Relaxed structures from a DFT study of interstitial C in InAl7N8 (Cm)

They can include metastable forms and reference structures, such as a clean host or a free molecule. Learned potentials proposed many of the starting structures, and made any amorphous part.

A periodic cell (Al56CIn8N64, charge -2), relaxed in r2SCAN:
129
Lattice="-10.1702 -6.3149 -0.003 10.1702 -6.3149 0.003 0.0301 -6.3149 10.9582" pbc="T T T"
N -2.975 -9.517 0.01
Al -0.055 -9.46 0.01
In -5.085 -9.425 0.012
N -8.074 -6.303 -0.003
In -0.205 -6.27 0.016
N 2.036 -6.314 0.01
Al 5.038 -6.336 0.04
N 7 -6.3 0.029
In -4.984 -3.329 0.027
Al -0.039 -3.121 0.037
N 1.906 -3.147 0.009
Al -5.599 -6.191 0.107
N -3.977 -5.574 0.339
Al 2.529 -7.895 0.925
Al 2.502 -4.748 0.942
Al -2.558 -11.061 0.955
Al 2.319 -10.971 1.001
N -0.67 -10.934 1.018
N -0.591 -8.058 1.046
Al -7.707 -7.915 0.972
Al -2.471 -7.944 0.979
Al 7.644 -7.85 0.968
N -5.862 -7.799 1.039
N 4.426 -7.827 0.979
N 4.401 -4.843 1.001
Al -2.502 -4.675 0.981
N -0.638 -1.64 1.036
N -0.574 -4.513 1.081
N -6.098 -4.678 1.165
Al -5.103 -7.852 2.732
Al 5.061 -7.898 2.732
Al -5.064 -4.778 2.677
Al 5.055 -4.751 2.744
Al -0.025 -14.208 2.782
N -3.192 -11.065 2.767
Al -0.081 -11.023 2.788
N 1.792 -11.025 2.835
N -8.291 -7.904 2.79
N -3.198 -7.882 2.776
Al 0.017 -7.915 2.761
N 1.928 -7.919 2.77
N 6.988 -7.862 2.773
N -3.141 -4.71 2.844
Al 0.016 -4.691 2.785
N 1.929 -4.712 2.786
N -0.747 -9.45 3.538
N -5.804 -6.307 3.52
N 4.382 -6.321 3.517
Al 2.613 -9.486 3.645
Al -2.487 -6.3 3.631
Al 2.497 -6.319 3.65
N -0.703 -3.132 3.555
Al -2.52 -12.627 3.661
N -0.61 -12.623 3.683
Al 2.477 -12.611 3.65
Al -7.569 -9.465 3.655
N -5.656 -9.465 3.666
Al -2.628 -9.458 3.66
N 4.526 -9.477 3.68
Al 7.578 -9.455 3.68
N -0.556 -6.312 3.664
N -2.961 -12.624 5.487
Al -0.012 -12.625 5.519
N 1.944 -12.631 5.513
In -10.135 -9.473 5.485
N -8.025 -9.473 5.488
Al -5.098 -9.477 5.522
N -3.154 -9.471 5.507
In 0.03 -9.465 5.465
N 2.138 -9.47 5.483
Al 5.081 -9.468 5.51
N 7.029 -9.462 5.52
In -5.057 -6.313 5.46
N -2.95 -6.318 5.481
Al -0.018 -6.314 5.509
N 1.94 -6.314 5.507
In 5.098 -6.317 5.479
Al -2.523 -14.209 6.423
Al 2.581 -14.209 6.437
Al 7.631 -11.05 6.433
Al -7.602 -11.05 6.438
Al -2.525 -11.043 6.429
Al 2.576 -11.047 6.431
Al -2.538 -7.89 6.432
Al 2.561 -7.897 6.431
N -0.641 -14.099 6.482
N -0.642 -11.148 6.478
N -5.728 -10.943 6.508
N 4.449 -10.939 6.491
N -5.718 -8.004 6.496
N 4.432 -8.008 6.495
N -0.657 -7.781 6.482
N -0.659 -4.85 6.485
N -3.176 -14.232 8.191
Al 0.046 -14.206 8.214
N 1.951 -14.211 8.23
N -8.286 -11.057 8.226
Al 0.045 -11.058 8.213
N 1.95 -11.056 8.23
Al 10.146 -11.057 8.228
N -3.156 -11.032 8.213
Al 5.076 -11.034 8.244
N 6.993 -11.034 8.242
N -3.171 -7.911 8.236
Al -0.017 -7.884 8.222
N 1.887 -7.888 8.224
Al 5.079 -7.892 8.247
Al 5.08 -14.243 8.26
Al -5.073 -11.063 8.276
N -0.577 -12.637 8.907
Al -2.48 -12.641 9.049
N -5.772 -9.491 9.03
N 4.391 -9.465 9.009
N -0.714 -6.314 8.982
Al -2.508 -15.765 9.132
N -0.589 -15.783 9.122
Al 2.515 -15.796 9.143
Al -7.635 -12.632 9.087
N -5.762 -12.648 9.108
N 4.51 -12.632 9.145
Al 7.561 -12.63 9.134
Al -2.471 -9.48 9.142
N -0.547 -9.473 9.126
Al 2.502 -9.465 9.132
Al 2.57 -12.633 9.156
N 1.873 -15.76 10.942
C -2.709 -12.671 10.929
In 10.174 -12.612 10.937
N -2.841 -9.358 10.955

A periodic cell (Al56CIn8N64, charge -1, atomic moments summing to 0.6 μB), relaxed in r2SCAN:
129
Lattice="-10.1702 -6.3149 -0.003 10.1702 -6.3149 0.003 0.0301 -6.3149 10.9582" pbc="T T T"
N -2.969 -9.543 0.006
Al -0.03 -9.477 0.012
In -5.078 -9.435 0.009
N -8.033 -6.302 -0.002
In -0.155 -6.276 0.021
N 2.05 -6.31 0.009
Al 5.044 -6.323 0.04
N 7.002 -6.318 0.025
In -5.026 -3.234 0.042
N -2.913 -3.082 -0.001
Al -0.017 -3.126 0.034
N 1.923 -3.148 0.012
Al -5.602 -6.213 0.063
N -3.886 -5.683 0.227
Al 2.522 -7.884 0.938
Al 2.517 -4.746 0.947
Al -2.545 -11.086 0.954
Al 2.382 -10.978 1.004
N -0.657 -10.948 1.014
N -0.576 -8.063 1.04
Al -2.441 -8.013 0.978
Al -7.685 -7.919 0.976
Al 7.645 -7.867 0.96
N -5.83 -7.79 1.035
N 4.414 -7.796 0.999
N 4.41 -4.839 1.005
Al -2.489 -4.679 0.979
N -0.64 -1.653 1.023
N -6.002 -4.711 1.131
N -0.576 -4.521 1.072
Al 5.068 -11.06 2.743
Al -5.097 -7.86 2.74
Al 5.063 -7.882 2.745
Al 5.065 -4.751 2.747
N -3.184 -11.075 2.763
Al -0.061 -11.032 2.781
N 1.825 -11.027 2.821
N -8.286 -7.909 2.784
N -3.184 -7.891 2.755
Al 0.018 -7.918 2.768
N 1.925 -7.915 2.776
N 6.988 -7.874 2.765
Al 10.147 -7.904 2.777
N -3.174 -4.73 2.802
Al 0.021 -4.695 2.782
N 1.931 -4.713 2.784
N -0.736 -9.461 3.534
N -5.803 -6.309 3.524
N 4.384 -6.314 3.524
N -0.711 -3.143 3.547
Al -2.49 -6.309 3.626
Al -2.511 -12.636 3.657
N -0.598 -12.632 3.678
Al 2.475 -12.621 3.657
Al -7.567 -9.468 3.657
N -5.651 -9.465 3.663
Al -2.618 -9.472 3.659
Al 2.598 -9.476 3.659
N 4.513 -9.465 3.686
Al 7.57 -9.47 3.665
N -0.561 -6.312 3.659
Al 2.499 -6.316 3.655
N -2.956 -12.636 5.485
Al -0.01 -12.633 5.518
N 1.945 -12.635 5.514
In -10.137 -9.479 5.48
N -8.027 -9.473 5.486
Al -5.095 -9.477 5.518
N -3.149 -9.479 5.506
In 0.023 -9.474 5.47
N 2.131 -9.476 5.489
Al 5.077 -9.471 5.519
N 7.024 -9.478 5.506
In -5.06 -6.319 5.471
N -2.952 -6.325 5.471
Al -0.017 -6.319 5.509
N 1.94 -6.316 5.508
In 5.103 -6.32 5.482
Al -2.52 -14.227 6.409
Al 2.579 -14.213 6.438
Al -7.603 -11.051 6.432
Al -2.52 -11.053 6.425
Al 2.573 -11.052 6.435
Al 7.635 -11.061 6.427
Al -2.534 -7.896 6.429
Al 2.557 -7.9 6.43
N -0.64 -14.106 6.485
N -0.641 -11.16 6.483
N -5.727 -10.941 6.5
N 4.447 -10.942 6.495
N -5.718 -8.011 6.499
N 4.43 -8.01 6.494
N -0.656 -7.785 6.483
N -0.657 -4.855 6.483
N -3.175 -14.253 8.186
Al 0.049 -14.215 8.217
N 1.953 -14.213 8.236
N -8.278 -11.059 8.225
N -3.15 -11.058 8.223
Al 0.042 -11.064 8.218
N 1.947 -11.061 8.235
Al 10.154 -11.066 8.225
Al 5.083 -11.04 8.244
N 7 -11.046 8.238
N -3.165 -7.921 8.236
Al -0.014 -7.889 8.222
N 1.891 -7.892 8.227
Al 5.079 -7.903 8.238
Al -5.071 -11.06 8.254
Al -5.083 -7.928 8.253
N -0.588 -12.645 8.926
Al -2.472 -12.684 9.01
N -5.759 -9.498 9.032
N 4.397 -9.47 9.009
N -0.702 -6.32 8.99
Al -2.495 -15.787 9.129
N -0.575 -15.791 9.127
Al 2.521 -15.8 9.139
Al -7.631 -12.634 9.076
N -5.748 -12.643 9.095
N 4.515 -12.637 9.148
Al 7.573 -12.64 9.132
Al -2.472 -9.489 9.137
N -0.55 -9.48 9.133
Al 2.508 -9.47 9.13
Al 2.58 -12.635 9.153
C -2.68 -12.712 10.932
In 0.032 -6.307 10.936
N 1.908 -15.769 10.954

A periodic cell (Al56CIn8N64, charge +1, atomic moments summing to 0.6 μB), relaxed in r2SCAN:
129
Lattice="-10.1702 -6.3149 -0.003 10.1702 -6.3149 0.003 0.0301 -6.3149 10.9582" pbc="T T T"
N -2.948 -9.496 0.024
Al 0.019 -9.501 0.023
N 1.939 -9.474 0.015
In -0.016 -6.316 0.034
N 2.101 -6.315 0.014
Al 5.057 -6.316 0.035
N 7.013 -6.317 0.025
N 1.94 -3.156 0.015
N -2.945 -3.14 0.025
Al 0.019 -3.129 0.024
C -2.809 -6.327 0.466
Al -2.529 -11.089 0.955
N -0.644 -10.952 1.014
Al 2.514 -11.015 0.98
Al -7.653 -7.928 0.976
Al 2.553 -7.892 0.957
Al 7.642 -7.86 0.959
N -5.784 -7.796 1.019
N 4.434 -7.79 1.006
N -5.791 -4.829 1.023
N 4.433 -4.841 1.006
Al 2.553 -4.739 0.957
N -0.643 -1.678 1.014
N -0.537 -8.063 1.054
N -0.536 -4.568 1.054
Al -2.368 -8.144 1.152
Al -2.368 -4.496 1.152
Al -5.099 -7.874 2.749
N -3.171 -11.07 2.763
Al 5.069 -11.07 2.753
Al -0.016 -11.037 2.77
N 1.893 -11.033 2.775
N -8.276 -7.911 2.77
N -3.176 -7.905 2.824
Al 0.052 -7.921 2.804
N 1.945 -7.913 2.781
Al 5.076 -7.879 2.752
N 6.999 -7.877 2.766
Al 10.155 -7.908 2.772
Al 5.076 -4.751 2.751
N -3.177 -4.726 2.823
Al 0.053 -4.708 2.804
N 1.945 -4.716 2.781
N -0.714 -9.474 3.536
N -5.794 -6.315 3.516
N 4.394 -6.315 3.518
N -0.714 -3.156 3.536
Al -2.497 -12.631 3.655
N -0.58 -12.63 3.673
Al 2.484 -12.63 3.658
Al -7.568 -9.465 3.659
N -5.654 -9.466 3.655
Al -2.602 -9.501 3.702
Al 2.603 -9.479 3.663
N 4.517 -9.478 3.66
Al 7.569 -9.445 3.705
Al -2.478 -6.316 3.676
N -0.558 -6.315 3.664
Al 2.515 -6.315 3.663
In 0.02 -15.778 5.493
N -2.96 -12.63 5.482
Al -0.012 -12.63 5.521
N 1.937 -12.63 5.508
N -8.045 -9.459 5.481
Al -5.109 -9.464 5.506
N -3.158 -9.469 5.515
In 0.022 -9.481 5.493
N 2.126 -9.485 5.484
Al 5.061 -9.481 5.511
N 7.013 -9.475 5.519
In -5.072 -6.315 5.474
N -2.962 -6.315 5.494
Al -0.015 -6.315 5.523
N 1.934 -6.315 5.505
In 5.096 -6.315 5.477
Al -2.532 -14.223 6.403
Al 2.557 -14.203 6.44
Al 2.558 -11.056 6.44
Al 7.634 -11.054 6.444
Al -7.624 -11.041 6.415
Al -2.531 -11.035 6.4
Al -2.537 -7.89 6.44
Al 2.547 -7.903 6.419
N -0.657 -14.089 6.508
N -0.656 -11.17 6.507
N -5.751 -10.929 6.462
N 4.435 -10.942 6.499
N -5.735 -8.003 6.496
N 4.42 -8.015 6.466
N -0.662 -7.784 6.487
N -0.662 -4.845 6.487
N -3.194 -14.249 8.196
Al 0.003 -14.193 8.246
N 1.912 -14.184 8.25
Al 5.087 -14.224 8.24
Al 0.004 -11.066 8.245
N 1.912 -11.076 8.249
Al 10.149 -11.056 8.227
N -8.291 -11.041 8.214
Al -5.124 -11.028 8.201
N -3.192 -11.006 8.188
Al 5.087 -11.035 8.24
Al -0.021 -7.888 8.224
N 1.879 -7.904 8.217
Al 5.046 -7.915 8.205
N 7.005 -11.031 8.256
N -3.165 -7.913 8.253
Al -2.592 -12.626 8.874
Al -7.664 -12.63 9.034
N -5.795 -12.63 9.006
N -0.734 -12.629 9.03
N -5.78 -9.475 9.002
N 4.39 -9.47 9.005
N -0.687 -6.315 9.005
Al -2.481 -15.786 9.137
Al 2.501 -15.785 9.124
Al 2.603 -12.63 9.143
N 4.523 -12.63 9.147
Al 7.588 -12.63 9.136
Al -2.481 -9.473 9.136
Al 2.501 -9.475 9.124
N -0.567 -15.781 9.151
N -0.567 -9.478 9.15
N -3.653 -12.584 10.535
In -10.102 -12.63 10.945
N -7.948 -12.63 10.94
Al -5.574 -12.626 10.886
In -5.035 -15.77 10.953
In -5.033 -9.491 10.953

A periodic cell (Al56CIn8N64, charge +3, atomic moments summing to 0.6 μB), relaxed in r2SCAN:
129
Lattice="-10.1702 -6.3149 -0.003 10.1702 -6.3149 0.003 0.0301 -6.3149 10.9582" pbc="T T T"
N -2.943 -9.472 0.009
Al -0.028 -9.472 0.031
N 1.918 -9.472 0.031
N -8.081 -6.339 0.018
Al -5.11 -6.32 0.025
N -3.139 -6.31 0.026
N 2.089 -6.292 0.02
Al 5.061 -6.309 0.029
N 7.031 -6.32 0.029
N 1.971 -3.158 0.015
Al 2.542 -11.051 0.964
Al -2.546 -11.047 0.965
N -0.657 -10.964 1.027
N -0.657 -7.98 1.027
Al -7.576 -7.889 0.954
Al -2.546 -7.897 0.965
Al 2.542 -7.893 0.964
Al 7.489 -7.904 0.955
N -5.72 -7.785 1.012
N 4.422 -7.77 1.01
N -5.748 -4.86 1.007
N 4.45 -4.845 1.015
Al -2.681 -4.726 0.952
Al 2.594 -4.741 0.957
N -0.695 -4.397 1.144
N -0.695 -1.918 1.145
C -0.993 -3.157 1.851
N -3.171 -11.066 2.764
Al 5.048 -11.081 2.761
Al 0.007 -11.009 2.77
N 1.915 -11.035 2.77
N -8.223 -7.903 2.767
Al -5.078 -7.878 2.76
N -3.17 -7.879 2.764
Al 0.007 -7.937 2.771
N 1.915 -7.91 2.77
Al 5.048 -7.864 2.761
N 6.969 -7.861 2.771
Al 0.121 -4.875 2.85
N -3.202 -4.77 2.768
Al 5.091 -4.752 2.762
N 1.948 -4.727 2.77
Al 0.12 -14.07 2.85
N -0.744 -3.158 3.285
N -0.709 -9.473 3.526
N -5.781 -6.323 3.529
N 4.389 -6.307 3.531
Al -2.515 -12.613 3.662
N -0.578 -12.599 3.681
Al 2.529 -12.605 3.677
Al -7.535 -9.472 3.661
N -5.643 -9.472 3.663
Al -2.599 -9.473 3.66
Al 2.601 -9.473 3.663
N 4.528 -9.472 3.665
Al 7.419 -9.473 3.651
Al -2.515 -6.332 3.662
N -0.578 -6.345 3.681
Al 2.528 -6.341 3.677
In 0.021 -15.787 5.516
In -5.063 -12.623 5.487
N -2.954 -12.626 5.484
Al -0.001 -12.605 5.534
N 1.939 -12.626 5.506
N -8.066 -9.472 5.464
Al -5.085 -9.472 5.518
N -3.142 -9.472 5.504
In 0.029 -9.473 5.478
N 2.14 -9.472 5.487
Al 5.062 -9.472 5.527
N 7.042 -9.472 5.501
In -5.062 -6.322 5.487
N -2.953 -6.318 5.484
Al 0 -6.339 5.534
N 1.94 -6.318 5.506
Al -2.541 -14.196 6.433
Al 2.56 -14.2 6.437
Al -7.61 -11.059 6.434
Al 7.629 -11.063 6.435
Al -2.532 -11.047 6.431
Al 2.572 -11.047 6.435
Al -2.531 -7.897 6.431
Al 2.572 -7.897 6.435
N -0.654 -14.093 6.471
N -0.652 -11.157 6.492
N -5.743 -10.932 6.487
N 4.448 -10.941 6.497
N -5.743 -8.012 6.487
N 4.447 -8.003 6.497
N -0.651 -7.788 6.492
N -0.653 -4.85 6.47
N -3.154 -14.223 8.241
Al 0.001 -14.191 8.235
N 1.906 -14.183 8.243
Al 5.078 -14.228 8.23
N -8.264 -11.076 8.24
Al 0.018 -11.069 8.207
N 1.925 -11.063 8.244
Al 10.172 -11.068 8.237
Al -5.092 -11.031 8.228
N -3.175 -11.033 8.237
Al 5.101 -11.038 8.235
N 7.017 -11.037 8.244
N -3.174 -7.912 8.236
Al 0.019 -7.876 8.208
N 1.925 -7.882 8.244
Al 5.101 -7.907 8.235
N -0.701 -12.606 9.011
N -5.803 -9.472 8.982
N 4.421 -9.473 9.001
N -0.7 -6.339 9.011
Al -2.48 -15.787 9.129
N -0.558 -15.787 9.141
Al 2.485 -15.787 9.124
Al -7.562 -12.636 9.122
N -5.646 -12.63 9.147
Al -2.6 -12.621 9.119
Al 2.608 -12.624 9.125
N 4.524 -12.629 9.15
Al 7.571 -12.639 9.121
Al -2.511 -9.473 9.111
N -0.567 -9.472 9.114
Al 2.556 -9.473 9.095
Al 0.152 -9.472 10.808
In 0.032 -18.922 10.935
In -5.023 -15.788 10.947
In 5.057 -15.787 10.933
In 0.032 -12.652 10.935
N -2.982 -9.472 10.941

A periodic cell (Al28CIn4N32, charge +2), relaxed in r2SCAN:
65
Lattice="-5.0701 6.3149 5.4776 5.0701 6.3149 -5.4776 -5.1002 6.3149 -5.4806" pbc="T T T"
Al -0.027 11.047 -8.202
Al -2.559 9.471 -7.613
N -0.717 9.462 -7.418
Al 2.496 9.459 -7.374
Al -2.485 12.614 -7.28
N -0.581 12.616 -7.28
Al -2.58 15.778 -7.273
N -3.589 9.53 -5.859
In -5.061 6.326 -5.465
In 0.035 9.455 -5.463
N 2.209 9.463 -5.457
In -5.065 12.6 -5.466
N -2.948 6.297 -5.436
N 1.926 6.304 -5.434
N -2.953 12.632 -5.444
Al -5.117 15.778 -5.426
N -3.17 15.776 -5.443
C -2.82 9.422 -4.963
Al 2.5 7.831 -4.456
Al -2.544 14.241 -4.527
N -5.745 14.3 -4.461
N -5.742 17.255 -4.461
N -0.522 7.737 -4.422
N -5.792 7.972 -4.44
N -5.799 10.961 -4.436
N -0.541 11.172 -4.428
Al -2.342 11.376 -4.266
Al -2.326 7.545 -4.248
N -3.199 4.72 -2.718
Al -0.037 4.742 -2.734
N 1.896 4.772 -2.749
Al -5.099 7.899 -2.713
N 1.932 7.863 -2.651
Al -5.105 11.024 -2.712
N -3.174 11.049 -2.652
Al -5.098 14.192 -2.725
N -3.201 14.198 -2.721
N -3.172 7.864 -2.636
Al 0.049 7.864 -2.647
Al 0.042 11.055 -2.649
N -0.69 3.144 -1.896
N -0.715 6.298 -1.942
N -5.77 9.461 -1.949
N -0.715 12.621 -1.943
Al -2.6 6.255 -1.751
Al -2.475 9.458 -1.793
N -0.564 9.459 -1.8
Al -7.555 12.627 -1.794
N -5.65 12.622 -1.801
Al -2.598 12.662 -1.758
Al -0.63 3.154 -0.016
Al -5.065 6.335 0.025
In -5.053 9.458 0.006
N -2.946 9.461 0.026
Al -5.059 12.58 0.027
N -3.149 6.302 0.052
Al -2.514 7.866 0.928
Al -2.51 11.059 0.921
Al -2.574 4.779 1.028
N -5.743 7.767 1.008
Al -7.616 10.997 0.952
N -5.745 11.149 1.006
N -3.174 7.847 2.744
Al -5.107 7.864 2.746
N -3.145 4.75 2.83

A periodic cell (Al28CIn4N32, atomic moments summing to 1.1 μB), relaxed in r2SCAN:
65
Lattice="-5.0701 6.3149 5.4776 5.0701 6.3149 -5.4776 -5.1002 6.3149 -5.4806" pbc="T T T"
Al -0.11 11.009 -8.215
N -0.809 9.446 -7.439
Al 2.347 9.448 -7.371
Al -2.526 12.603 -7.284
N -0.62 12.575 -7.265
Al -2.609 15.758 -7.276
Al -2.773 9.441 -7.24
In -5.099 6.341 -5.473
N -2.994 6.316 -5.456
Al -0.015 6.329 -5.459
In -0.053 9.444 -5.489
N 2.107 9.444 -5.499
In -5.096 12.549 -5.474
N -2.99 12.575 -5.454
Al -0.015 12.563 -5.455
N 1.926 6.309 -5.444
Al -5.123 15.76 -5.434
N -3.171 15.759 -5.433
N -3.023 9.445 -5.272
Al -4.931 9.441 -5.053
Al -2.489 7.839 -4.452
Al 2.538 7.88 -4.502
Al -2.49 11.05 -4.45
Al -2.567 14.165 -4.523
N -5.76 14.276 -4.495
N -5.765 17.242 -4.495
N -0.621 7.752 -4.429
N -0.622 11.138 -4.431
N -5.762 7.953 -4.342
N -5.763 10.933 -4.349
Al -0.008 4.837 -2.832
N -3.276 4.725 -2.736
N 1.892 4.763 -2.739
N -3.186 7.872 -2.663
Al -0.009 7.863 -2.686
N 1.897 7.858 -2.683
N -3.19 11.016 -2.663
Al -0.012 11.027 -2.688
Al -5.18 14.196 -2.735
N -3.274 14.168 -2.734
Al -5.103 7.853 -2.624
Al -5.105 11.034 -2.629
N -0.922 3.148 -2.411
N -0.737 6.286 -1.95
N -0.738 12.603 -1.952
N -5.791 9.444 -1.911
Al -2.625 6.266 -1.811
Al -2.511 9.445 -1.793
N -0.59 9.445 -1.795
Al -7.594 12.598 -1.807
N -5.688 12.628 -1.791
Al -2.626 12.621 -1.812
C 0.01 3.102 -1.444
N -3.143 6.264 0.034
N -2.98 9.443 0.03
In -5.093 9.444 0.053
N -5.755 7.694 0.946
Al -2.525 7.856 0.943
Al -2.53 11.03 0.943
N -5.758 11.199 0.936
Al -2.534 4.691 0.977
Al -7.641 11.041 0.95
Al -5.069 7.74 2.656
N -3.168 7.806 2.735
N -3.175 4.714 2.796

A periodic cell (Al28CIn4N32, atomic moments summing to 1.2 μB), relaxed in r2SCAN:
65
Lattice="-5.0701 6.3149 5.4776 5.0701 6.3149 -5.4776 -5.1002 6.3149 -5.4806" pbc="T T T"
Al -0.01 11.035 -8.21
N -0.749 9.501 -7.468
Al -2.628 9.428 -7.326
Al -2.524 12.59 -7.311
N -0.602 12.588 -7.311
Al -2.635 15.756 -7.333
N -3.158 9.425 -5.475
In -0.025 9.394 -5.51
N 2.086 9.401 -5.509
N -2.99 12.599 -5.486
Al -0.03 12.589 -5.471
Al -5.096 15.78 -5.47
N -3.149 15.777 -5.485
In -5.099 12.589 -5.436
N 2.047 6.268 -5.343
Al 0.142 6.341 -5.128
N -5.787 10.819 -4.604
Al -2.544 11.019 -4.559
Al -2.515 14.188 -4.586
Al -2.55 7.849 -4.534
Al 2.591 7.882 -4.501
N -5.709 7.965 -4.48
N -0.682 11.118 -4.517
N -5.749 14.328 -4.5
N -5.709 17.217 -4.468
N -0.684 7.795 -4.353
Al -5.097 10.784 -2.908
Al -0.091 11.017 -2.766
N -3.118 14.256 -2.802
Al -5.01 14.366 -2.801
N -3.168 4.706 -2.731
Al -0.013 4.707 -2.694
N 1.896 4.712 -2.71
Al -5.09 7.829 -2.733
N 1.895 7.839 -2.711
N -3.187 7.868 -2.718
N -3.21 10.975 -2.746
Al -0.017 7.872 -2.647
C -5.9 12.406 -2.205
N -5.822 9.367 -1.989
N -0.78 12.593 -2.004
Al -2.484 3.14 -1.853
N -0.582 3.107 -1.852
N -0.697 6.279 -1.934
Al -7.816 12.561 -1.915
Al -2.583 6.286 -1.829
Al -2.508 9.433 -1.828
N -0.603 9.459 -1.798
Al -2.72 12.623 -1.82
N -5.085 13.084 -1.409
In -0.039 12.585 -0.051
Al 0.004 3.071 -0.041
N -3.147 6.275 0.014
N -2.962 9.446 0.002
In -5.067 9.482 -0.046
N -8.07 12.604 -0.041
Al -2.563 4.671 0.909
N -5.721 7.763 0.937
Al -2.536 7.861 0.945
Al -7.611 11.043 0.924
Al -2.478 10.985 0.985
N -5.726 11.143 1.033
N -3.268 4.661 2.696
Al -5.15 7.842 2.697
N -3.241 7.863 2.727

A periodic cell (Al28CIn4N32, charge -2), relaxed in r2SCAN:
65
Lattice="-5.0701 6.3149 5.4776 5.0701 6.3149 -5.4776 -5.1002 6.3149 -5.4806" pbc="T T T"
Al -0.023 11.062 -8.092
N -0.703 9.478 -7.354
Al -2.592 9.48 -7.268
Al -2.511 12.63 -7.299
N -0.606 12.657 -7.26
Al -2.957 15.794 -7.276
N -2.978 6.297 -5.458
Al -5.097 9.479 -5.451
N 2.1 9.48 -5.459
N -2.975 12.66 -5.456
N -3.143 9.476 -5.427
In -0.025 9.479 -5.362
N -3.022 15.795 -5.241
Al -4.997 15.795 -5.142
Al 2.565 7.874 -4.562
N -0.65 7.698 -4.523
Al -2.531 7.879 -4.498
N -5.737 7.982 -4.542
N -5.738 10.977 -4.543
Al -2.531 11.073 -4.501
N -0.65 11.262 -4.525
Al -2.487 14.199 -4.462
N -5.778 14.305 -4.308
N -5.778 17.283 -4.307
N 1.962 7.772 -2.808
Al -5.212 7.915 -2.758
Al -5.212 11.046 -2.759
N -3.178 4.741 -2.659
N 1.898 4.735 -2.678
Al -0.007 4.762 -2.694
N -3.316 7.876 -2.745
Al 0.008 7.898 -2.737
N -3.316 11.086 -2.746
Al 0.006 11.061 -2.739
N -3.176 14.218 -2.661
Al -5.091 14.212 -2.616
N -1.009 9.48 -2.528
N -0.736 6.33 -1.972
N -5.926 9.481 -1.995
N -0.738 12.629 -1.974
Al -2.689 9.481 -1.915
Al -2.504 3.164 -1.799
N -0.583 3.165 -1.81
Al -2.616 6.362 -1.83
Al -7.582 12.642 -1.822
N -5.678 12.618 -1.783
Al -2.617 12.597 -1.827
C 0.138 9.479 -1.487
In -5.144 9.48 -0.062
Al -5.067 6.369 0.026
N -3.131 6.366 0.008
In 0.016 6.433 -0.023
N -2.975 9.479 -0.024
In 0.013 12.523 -0.025
Al -5.068 12.591 0.025
N -3.133 12.593 0.011
Al -2.506 4.771 0.916
N -5.682 7.801 1.04
Al -2.535 7.922 0.977
Al -2.534 11.036 0.977
Al -7.557 11.076 1.018
N -5.682 11.158 1.038
N -3.11 4.87 2.67
Al -5.075 7.882 2.785
N -3.17 7.91 2.8
